Relaxed structures: R-3m YOF(0001) on I4/mmm Sr2TiO4(001)

6 cells of YOF(0001) on 5 of Sr2TiO4(001), with [1-210] along [010]; the film is strained by +2.5% and −1.4% in the plane and −0.4% along its normal. The learned potential PET-MAD placed the film on the substrate, for up to three pairs of terminations. DFT then relaxed up to 6 Å on each side of the interface, with the rest of the substrate held and the rest of the film rigid, and the same atoms of each slab alone.

The interface (36 F, 96 O, 30 Sr, 15 Ti and 36 Y atoms), relaxed in r2SCAN+rVV10:
213
Lattice="3.8813 0 0 0 19.4065 0 0 0 50.4" pbc="T T F"
O 3.874 -0.001 7.017
O 3.874 3.88 7.017
O 3.874 7.762 7.017
O 3.874 11.643 7.017
O 3.874 15.524 7.017
Sr 1.946 1.946 7.184
Sr 1.946 5.828 7.184
Sr 1.946 9.709 7.184
Sr 1.946 13.59 7.184
Sr 1.946 17.472 7.184
Ti 0.002 0.004 8.957
O 1.937 0.001 8.971
O 3.878 1.942 8.969
Ti 0.002 3.885 8.957
O 1.937 3.882 8.971
O 3.878 5.823 8.969
Ti 0.002 7.767 8.957
O 1.937 7.764 8.971
O 3.878 9.704 8.969
Ti 0.002 11.648 8.957
O 1.937 11.645 8.971
O 3.878 13.585 8.969
Ti 0.002 15.529 8.957
O 1.937 15.526 8.971
O 3.878 17.467 8.969
Sr 1.942 1.944 10.816
Sr 1.942 5.825 10.816
Sr 1.942 9.706 10.816
Sr 1.942 13.588 10.816
Sr 1.942 17.469 10.816
O 3.876 0.001 10.97
O 3.876 3.882 10.97
O 3.876 7.764 10.97
O 3.876 11.645 10.97
O 3.876 15.526 10.97
O 1.941 1.941 13.283
O 1.941 5.822 13.283
O 1.941 9.703 13.283
O 1.941 13.585 13.283
O 1.941 17.466 13.283
Sr 0 0 13.442
Sr 0 3.881 13.442
Sr 0 7.763 13.442
Sr 0 11.644 13.442
Sr 0 15.525 13.442
O 1.941 0 15.273
O 0 1.941 15.273
Ti 1.941 1.941 15.273
O 1.941 3.881 15.273
O 0 5.822 15.273
Ti 1.941 5.822 15.273
O 1.941 7.763 15.273
O 0 9.703 15.273
Ti 1.941 9.703 15.273
O 1.941 11.644 15.273
O 0 13.585 15.273
Ti 1.941 13.585 15.273
O 1.941 15.525 15.273
O 0 17.466 15.273
Ti 1.941 17.466 15.273
Sr 0 0 17.104
Sr 0 3.881 17.104
Sr 0 7.763 17.104
Sr 0 11.644 17.104
Sr 0 15.525 17.104
O 1.941 1.941 17.263
O 1.941 5.822 17.263
O 1.941 9.703 17.263
O 1.941 13.585 17.263
O 1.941 17.466 17.263
O 0.048 3.89 19.583
O 3.83 7.771 19.587
O 0.046 11.64 19.576
O 3.865 15.51 19.568
O 3.864 19.397 19.572
Sr 1.941 1.959 19.733
Sr 1.938 5.805 19.737
Sr 1.94 9.691 19.724
Sr 1.947 13.585 19.716
Sr 1.935 17.47 19.72
O 0.009 13.575 21.542
O 0.004 1.931 21.597
O 1.978 3.88 21.579
Ti 3.876 3.884 21.621
O 3.879 5.837 21.609
O 1.9 7.765 21.578
Ti 3.869 7.773 21.59
O 0.001 9.716 21.563
Ti 0.012 11.646 21.564
O 1.979 11.643 21.569
O 1.929 15.517 21.562
Ti 3.881 15.514 21.566
O 3.876 17.444 21.558
O 1.927 19.398 21.561
Ti 3.873 19.396 21.575
Sr 1.889 13.579 23.337
Sr 2.023 17.427 23.347
Sr 1.853 1.887 23.377
Sr 1.94 5.87 23.387
Sr 1.968 9.74 23.355
O 0.139 3.892 23.531
O 3.83 15.469 23.539
O 3.838 19.347 23.516
O 3.738 7.838 23.553
O 0.128 11.665 23.565
F 1.212 6.959 25.81
F 2.781 10.322 25.779
F 1.115 13.73 25.793
F 2.827 17.083 25.833
F 1.154 0.891 25.917
F 2.851 3.947 26.028
Y 0.963 11.536 26.755
Y 2.974 14.852 26.811
Y 2.936 8.239 26.85
Y 1.006 18.109 26.95
Y 1.014 5.027 27.021
Y 2.964 1.881 27.052
O 2.951 12.614 27.334
O 0.962 9.309 27.372
O 0.999 15.902 27.409
O 2.996 6.113 27.539
O 2.97 19.114 27.535
O 1.002 2.885 27.608
O 1.002 11.57 29.035
O 2.923 8.358 29.127
O 2.948 14.809 29.071
O 1.03 5.11 29.247
O 1.02 18.041 29.182
O 2.95 1.865 29.275
Y 0.988 9.408 29.649
Y 2.942 12.622 29.61
Y 1.01 15.85 29.676
Y 1.013 2.934 29.813
Y 2.963 6.192 29.755
Y 2.958 19.088 29.772
F 2.943 10.52 30.715
F 1.007 13.71 30.703
F 1.011 0.756 30.802
F 2.959 4.031 30.806
F 1 7.293 30.764
F 2.954 16.922 30.753
F 1.009 2.988 32.129
F 2.95 6.223 32.129
F 1.009 9.457 32.129
F 2.95 12.691 32.129
F 1.009 15.926 32.129
F 2.95 19.16 32.129
Y 1.009 0.83 33.171
Y 2.949 4.064 33.171
Y 1.009 7.299 33.171
Y 2.949 10.533 33.171
Y 1.009 13.767 33.171
Y 2.949 17.002 33.171
O 2.949 1.887 33.719
O 1.008 5.121 33.719
O 2.949 8.356 33.719
O 1.008 11.59 33.719
O 2.949 14.825 33.719
O 1.008 18.059 33.719
O 1.01 0.835 35.437
O 2.95 4.069 35.437
O 1.01 7.303 35.437
O 2.95 10.538 35.437
O 1.01 13.772 35.437
O 2.95 17.007 35.437
Y 2.95 1.892 35.987
Y 1.01 5.126 35.987
Y 2.95 8.361 35.987
Y 1.01 11.595 35.987
Y 2.95 14.83 35.987
Y 1.01 18.064 35.987
F 1.009 2.968 37.027
F 2.95 6.203 37.027
F 1.009 9.437 37.027
F 2.95 12.672 37.027
F 1.009 15.906 37.027
F 2.95 19.14 37.027
F 2.95 1.91 38.382
F 1.009 5.144 38.382
F 2.95 8.379 38.382
F 1.009 11.613 38.382
F 2.95 14.848 38.382
F 1.009 18.082 38.382
Y 1.005 3.002 39.436
Y 2.946 6.237 39.436
Y 1.005 9.471 39.436
Y 2.946 12.705 39.436
Y 1.005 15.94 39.436
Y 2.946 19.174 39.436
O 1.008 0.823 39.991
O 2.949 4.058 39.991
O 1.008 7.292 39.991
O 2.949 10.527 39.991
O 1.008 13.761 39.991
O 2.949 16.995 39.991
O 1.01 3.025 41.675
O 2.951 6.26 41.675
O 1.01 9.494 41.675
O 2.951 12.728 41.675
O 1.01 15.963 41.675
O 2.951 19.197 41.675
Y 1.009 0.843 42.239
Y 2.95 4.077 42.239
Y 1.009 7.311 42.239
Y 2.95 10.546 42.239
Y 1.009 13.78 42.239
Y 2.95 17.015 42.239
F 2.952 1.954 43.295
F 1.012 5.189 43.295
F 2.952 8.423 43.295
F 1.012 11.658 43.295
F 2.952 14.892 43.295
F 1.012 18.127 43.295

The strained slab of R-3m YOF(0001) alone (36 F, 36 O and 36 Y atoms), relaxed in r2SCAN+rVV10:
108
Lattice="3.8813 0 0 0 19.4065 0 0 0 30.72" pbc="T T F"
F 1.01 0.732 6.66
F 2.95 3.966 6.66
F 1.01 7.201 6.66
F 2.951 10.435 6.66
F 1.01 13.669 6.66
F 2.95 16.904 6.66
Y 2.949 1.842 7.714
Y 1.009 5.076 7.714
Y 2.95 8.311 7.715
Y 1.008 11.545 7.715
Y 2.949 14.78 7.714
Y 1.009 18.014 7.714
O 1.009 2.895 8.272
O 2.95 6.129 8.272
O 1.01 9.363 8.272
O 2.95 12.598 8.271
O 1.009 15.832 8.272
O 2.95 19.066 8.271
O 2.949 1.863 9.956
O 1.009 5.098 9.956
O 2.95 8.332 9.956
O 1.009 11.567 9.957
O 2.949 14.801 9.956
O 1.009 18.035 9.956
Y 1.008 2.92 10.512
Y 2.95 6.155 10.512
Y 1.009 9.389 10.512
Y 2.949 12.624 10.512
Y 1.008 15.858 10.512
Y 2.95 19.092 10.512
F 1.008 0.776 11.555
F 2.949 4.011 11.555
F 1.009 7.245 11.555
F 2.949 10.48 11.555
F 1.008 13.714 11.555
F 2.949 16.949 11.555
F 1.008 2.981 12.92
F 2.949 6.215 12.92
F 1.008 9.45 12.92
F 2.949 12.684 12.92
F 1.008 15.918 12.92
F 2.949 19.153 12.92
Y 1.008 0.823 13.962
Y 2.948 4.057 13.962
Y 1.008 7.291 13.962
Y 2.948 10.526 13.962
Y 1.008 13.76 13.962
Y 2.948 16.995 13.962
O 2.948 1.88 14.51
O 1.007 5.114 14.51
O 2.948 8.349 14.51
O 1.007 11.583 14.51
O 2.948 14.817 14.51
O 1.007 18.052 14.51
O 1.008 0.827 16.228
O 2.949 4.062 16.228
O 1.008 7.296 16.228
O 2.949 10.531 16.228
O 1.008 13.765 16.228
O 2.949 17 16.228
Y 2.949 1.885 16.778
Y 1.008 5.119 16.778
Y 2.949 8.354 16.778
Y 1.008 11.588 16.778
Y 2.949 14.822 16.778
Y 1.008 18.057 16.778
F 1.008 2.961 17.818
F 2.949 6.196 17.818
F 1.008 9.43 17.818
F 2.949 12.664 17.818
F 1.008 15.899 17.818
F 2.949 19.133 17.818
F 2.949 1.903 19.173
F 1.008 5.137 19.173
F 2.949 8.371 19.173
F 1.008 11.606 19.173
F 2.949 14.84 19.173
F 1.008 18.075 19.173
Y 1.004 2.995 20.227
Y 2.945 6.229 20.227
Y 1.004 9.464 20.227
Y 2.945 12.698 20.227
Y 1.004 15.933 20.227
Y 2.945 19.167 20.227
O 1.007 0.816 20.782
O 2.948 4.05 20.782
O 1.007 7.285 20.782
O 2.948 10.519 20.782
O 1.007 13.754 20.782
O 2.948 16.988 20.782
O 1.009 3.018 22.466
O 2.95 6.252 22.466
O 1.009 9.487 22.466
O 2.95 12.721 22.466
O 1.009 15.956 22.466
O 2.95 19.19 22.466
Y 1.008 0.835 23.03
Y 2.949 4.07 23.03
Y 1.008 7.304 23.03
Y 2.949 10.538 23.03
Y 1.008 13.773 23.03
Y 2.949 17.007 23.03
F 2.951 1.947 24.085
F 1.011 5.181 24.085
F 2.951 8.416 24.085
F 1.011 11.65 24.085
F 2.951 14.885 24.085
F 1.011 18.119 24.085
